Relaxed point defects in HfO2 (Pnma)

Each is one defect in a periodic cell, named by the atoms that it adds and removes. Nearby atoms may have rearranged, and its site needn't be the most stable one. Unless it was free, the lattice is the bulk crystal's, which may come from another functional.

Ti in place of one Hf atom (Hf31O64Ti, charge -1, atomic moments summing to 0.9 μB), loosely relaxed in r2SCAN:
96
Lattice="5.541 -6.6335 6.4679 -5.541 -6.6335 6.4679 5.541 -6.6335 -6.4679" pbc="T T T"
O 5.584 -7.569 -4.189
Hf 4.14 -9.125 -3.927
Hf 4.176 -5.807 -3.945
O 7.525 -9.126 -3.723
O 3.521 -7.467 -2.717
O 5.39 -9.188 -2.167
O 2.66 -9.13 -1.014
O 2.647 -5.8 -1.004
Hf 4.198 -10.764 -0.715
Hf 4.154 -7.462 -0.693
O 0.785 -10.78 -0.513
O 6.339 -10.786 -0.482
O 0.78 -7.464 -0.489
O 0.781 -4.14 -0.487
Ti 1.544 -12.425 0.546
O 4.783 -12.438 0.47
O 10.335 -12.438 0.537
O 4.791 -9.109 0.489
O 4.771 -5.804 0.497
Hf 6.916 -12.437 0.721
Hf 1.371 -9.155 0.692
Hf 6.926 -9.116 0.69
Hf 1.363 -5.802 0.707
Hf 1.373 -2.444 0.691
O 2.959 -14.13 1.044
O 8.439 -14.103 1.039
O 2.954 -10.751 1.043
O 8.439 -10.771 1.038
O 2.898 -7.468 1.039
O 2.9 -4.135 1.04
O 5.663 -14.082 2.194
O 5.664 -10.791 2.196
O 5.657 -7.466 2.211
O 0.119 -7.442 2.213
O 0.115 -4.169 2.215
O 0.053 -10.673 2.269
Hf 4.133 -15.743 2.515
Hf 4.068 -12.437 2.47
Hf -1.4 -9.119 2.539
Hf 4.138 -9.131 2.52
Hf -1.398 -5.804 2.531
Hf 4.146 -5.803 2.542
O 7.527 -15.753 2.739
O 1.914 -12.439 2.702
O 7.552 -12.437 2.745
O 1.99 -9.116 2.744
O 7.528 -9.122 2.74
O 2.005 -5.803 2.75
O 3.517 -14.08 3.704
O -2.015 -10.775 3.747
O 3.518 -10.796 3.706
O -2.015 -7.451 3.721
O 3.552 -7.467 3.735
O -2.019 -4.159 3.724
Hf 1.374 -14.09 3.906
Hf 6.921 -14.086 3.924
Hf 1.376 -10.787 3.905
Hf 6.924 -10.789 3.926
Hf 1.406 -7.463 3.939
Hf 1.404 -4.145 3.94
O 5.409 -15.718 4.25
O -0.137 -12.436 4.26
O 5.4 -12.437 4.251
O 5.41 -9.156 4.253
O -0.147 -9.059 4.296
O -0.122 -5.805 4.269
O 2.653 -15.751 5.439
O 2.654 -12.439 5.439
O 2.655 -9.123 5.438
O -2.842 -5.81 5.436
O -2.881 -9.112 5.451
O 2.671 -5.804 5.461
Hf 4.167 -14.097 5.745
Hf 4.169 -10.777 5.747
Hf 4.188 -17.438 5.797
Hf -1.384 -10.78 5.773
Hf -1.341 -7.478 5.753
Hf 4.191 -7.436 5.798
O 0.77 -14.09 5.957
O 0.773 -10.786 5.957
O -4.752 -7.456 5.954
O 0.8 -7.456 5.984
O 4.769 -15.749 6.948
O 4.764 -12.438 6.949
O 4.77 -9.123 6.95
O -0.746 -9.133 6.954
Hf 1.378 -12.438 7.151
Hf 1.387 -9.126 7.156
O 2.89 -14.096 7.487
O 2.891 -10.779 7.487
O 0.115 -10.775 8.678
O 1.984 -12.437 9.202
O -1.99 -10.772 10.202
Hf 1.389 -14.1 10.395
Hf 1.385 -10.773 10.394
O -0.128 -12.436 10.728

Ti in place of one Hf atom (Hf83O168Ti), relaxed in r2SCAN:
252
Lattice="-11.082 6.6335 6.4679 5.541 3.3168 12.9358 11.082 9.9503 0" pbc="T T T"
Hf 6.925 7.465 0.688
O 8.455 9.136 1.024
O 0.072 2.576 2.24
O 5.663 5.8 2.202
O 5.669 9.126 2.201
Hf 4.155 4.147 2.536
Hf -1.391 4.152 2.534
Hf 4.151 7.464 2.531
Hf 9.717 10.779 2.523
O 2.011 4.145 2.722
O 2.002 7.464 2.736
O 7.538 7.465 2.733
O 7.554 10.78 2.739
O -1.998 2.489 3.734
O -1.999 5.813 3.726
O 3.549 5.805 3.721
O 3.549 9.123 3.721
O 9.083 9.119 3.735
O 3.548 12.441 3.723
Hf 1.375 2.489 3.899
Hf -4.14 5.804 3.923
Hf 1.4 5.804 3.927
Hf 6.939 5.804 3.925
Hf 1.4 9.124 3.925
Hf 6.942 9.124 3.928
Hf 6.943 12.435 3.929
O 10.976 10.78 4.236
O -5.662 4.151 4.257
O -0.118 4.176 4.27
O -0.113 7.465 4.255
O 5.425 7.463 4.254
O -0.114 10.787 4.255
O 5.427 10.781 4.256
O -2.887 4.148 5.441
O 2.657 4.147 5.429
O -2.886 7.468 5.436
O 2.657 7.464 5.437
O 8.193 7.456 5.439
O -2.886 10.786 5.434
O 2.656 10.782 5.436
O 8.191 10.781 5.445
O 2.65 14.109 5.438
Hf -6.9 5.798 5.754
Hf -1.366 5.803 5.763
Hf 4.168 5.802 5.766
Hf -1.37 9.124 5.765
Hf 4.171 9.119 5.766
Hf 9.704 9.116 5.769
Hf -1.37 12.441 5.763
Hf 4.167 12.436 5.769
Hf 9.704 12.443 5.769
O 0.772 2.487 5.958
O -4.757 5.801 5.966
O 0.783 5.81 5.975
O 6.315 5.799 5.967
O -4.758 9.127 5.965
O 0.778 9.125 5.969
O 6.318 9.119 5.974
O 0.78 12.445 5.972
O 6.314 12.443 5.974
O 0.803 15.798 5.992
O -6.3 7.463 6.926
O -0.765 14.099 6.94
O -0.767 4.148 6.959
O 4.77 4.139 6.95
Ti -9.644 7.465 7.046
O -0.768 7.465 6.954
O 4.772 7.459 6.958
O -6.321 10.775 6.956
O -0.768 10.782 6.954
O 4.774 10.777 6.959
O 10.311 10.779 6.953
O 4.762 14.101 6.957
Hf 12.46 10.779 7.148
Hf 1.38 4.144 7.155
Hf -4.161 7.464 7.156
Hf 1.381 7.467 7.162
Hf 6.92 7.457 7.161
Hf -4.163 10.778 7.16
Hf 1.38 10.786 7.161
Hf 6.919 10.78 7.163
Hf 1.373 14.12 7.165
Hf 6.919 14.1 7.164
O 2.889 2.484 7.479
O -2.645 5.807 7.489
O 2.898 5.801 7.492
O -8.194 9.065 7.461
O -2.646 9.126 7.487
O 2.897 9.123 7.49
O 8.435 9.117 7.493
O -2.646 12.44 7.488
O 2.894 12.439 7.487
O 8.434 12.441 7.494
O 2.891 15.807 7.463
O -5.426 5.805 8.659
O 0.123 5.807 8.672
O 5.665 5.799 8.667
O -5.426 9.118 8.658
O 0.125 9.119 8.671
O 5.665 9.111 8.678
O 11.202 9.121 8.671
O 0.122 12.433 8.669
O 5.664 12.439 8.673
O 11.204 12.436 8.669
O 0.069 15.665 8.708
Hf -6.989 7.461 8.942
Hf 4.148 4.145 8.994
Hf -1.392 7.463 8.997
Hf 4.153 7.455 9.003
Hf -1.393 10.775 8.998
Hf 4.15 10.775 9.002
Hf 9.693 10.779 9.001
Hf -1.392 14.089 9.001
Hf 4.153 14.094 9.004
Hf 9.69 14.098 9
O -9.163 7.462 9.1
O 2 4.144 9.205
O -3.544 7.463 9.198
O 2.005 7.463 9.204
O 7.544 7.457 9.205
O -3.546 10.777 9.203
O 2.004 10.777 9.206
O 7.543 10.778 9.206
O 13.083 10.778 9.197
O 2.009 14.096 9.191
O 7.538 14.1 9.208
O -1.997 5.806 10.189
O 3.549 5.799 10.192
O -7.564 9.1 10.162
O -1.998 9.118 10.187
O 3.553 9.114 10.193
O 9.088 9.119 10.194
O -2.002 12.427 10.191
O 3.549 12.435 10.191
O 9.089 12.439 10.191
O 14.629 12.439 10.189
O 3.517 15.774 10.163
Hf -4.153 5.813 10.387
Hf 1.401 5.808 10.393
Hf 6.943 5.797 10.391
Hf -4.154 9.112 10.386
Hf 1.4 9.119 10.396
Hf 6.943 9.117 10.398
Hf 1.399 12.438 10.394
Hf 6.943 12.437 10.394
Hf 12.483 12.432 10.39
Hf 1.374 15.753 10.367
O 5.421 4.142 10.723
O 5.434 7.436 10.736
O -5.68 7.461 10.705
O -0.116 7.461 10.724
O -5.67 10.763 10.722
O -0.116 10.777 10.723
O 5.428 10.775 10.724
O 10.968 10.78 10.724
O -0.121 14.063 10.739
O 5.413 14.11 10.724
O 10.968 14.096 10.724
O 2.692 4.145 11.926
O -2.888 7.461 11.902
O 2.657 7.456 11.905
O 8.191 7.452 11.908
O -2.887 10.776 11.904
O 2.656 10.775 11.904
O 8.196 10.781 11.905
O 2.658 14.094 11.897
O 8.197 14.094 11.904
O 2.646 17.414 11.884
Hf -1.37 5.803 12.232
Hf 4.187 5.792 12.24
Hf -6.919 9.115 12.213
Hf -1.373 9.118 12.229
Hf 4.172 9.118 12.235
Hf 9.707 9.124 12.237
Hf -1.367 12.438 12.229
Hf 4.17 12.44 12.235
Hf 9.715 12.441 12.235
Hf 15.27 12.449 12.238
Hf 4.163 15.76 12.213
O 0.786 5.798 12.437
O -4.768 9.115 12.43
O 0.78 9.118 12.439
O 6.321 9.115 12.441
O 11.856 9.119 12.439
O 0.783 12.433 12.441
O 6.317 12.44 12.435
O 11.868 12.443 12.437
O 0.771 15.755 12.425
O 6.315 15.758 12.432
O 6.344 5.76 12.459
O -0.766 7.46 13.422
O 4.778 7.458 13.409
O -0.767 10.777 13.419
O 4.773 10.779 13.423
O 10.318 10.783 13.423
O -0.767 14.094 13.426
O 4.773 14.104 13.422
O 10.316 14.098 13.424
O 4.764 17.413 13.416
O 4.863 4.145 13.453
Hf 6.914 7.44 13.633
Hf -4.166 7.462 13.625
Hf 1.383 7.458 13.624
Hf -4.163 10.773 13.621
Hf 1.381 10.778 13.626
Hf 6.922 10.776 13.629
Hf 1.381 14.099 13.62
Hf 6.921 14.098 13.625
Hf 12.471 14.096 13.637
O 2.889 15.757 13.944
O 2.914 5.788 13.96
O -2.646 9.118 13.954
O 2.898 9.116 13.957
O 8.436 9.123 13.955
O -2.645 12.433 13.957
O 2.897 12.439 13.957
O 8.437 12.439 13.958
O 8.434 15.756 13.955
O -5.416 9.12 15.133
O 0.124 9.123 15.136
O 5.665 9.124 15.137
O 0.122 12.437 15.139
O 5.666 12.442 15.136
O 5.664 15.767 15.141
O 11.208 15.753 15.139
Hf -1.39 7.463 15.464
Hf -1.389 10.78 15.458
Hf 4.153 10.782 15.467
Hf -1.391 14.095 15.466
Hf 4.152 14.099 15.465
Hf 9.693 14.098 15.466
Hf 4.149 17.419 15.463
O 1.997 7.459 15.67
O -3.541 10.777 15.665
O 2.003 10.78 15.668
O 2.002 14.101 15.668
O 7.543 14.101 15.671
O 7.545 17.416 15.671
O -1.994 9.128 16.656
O -1.995 12.431 16.658
O 3.549 12.441 16.657
O 3.552 15.761 16.654
Hf -4.138 9.124 16.859
Hf 1.403 12.439 16.857
Hf 1.4 15.757 16.861
Hf 6.942 15.76 16.864
O -0.116 10.781 17.188
O -0.118 14.093 17.191
O 5.433 17.438 17.202
O -2.915 10.778 18.359
O 2.654 17.416 18.37
Hf -1.36 12.444 18.691
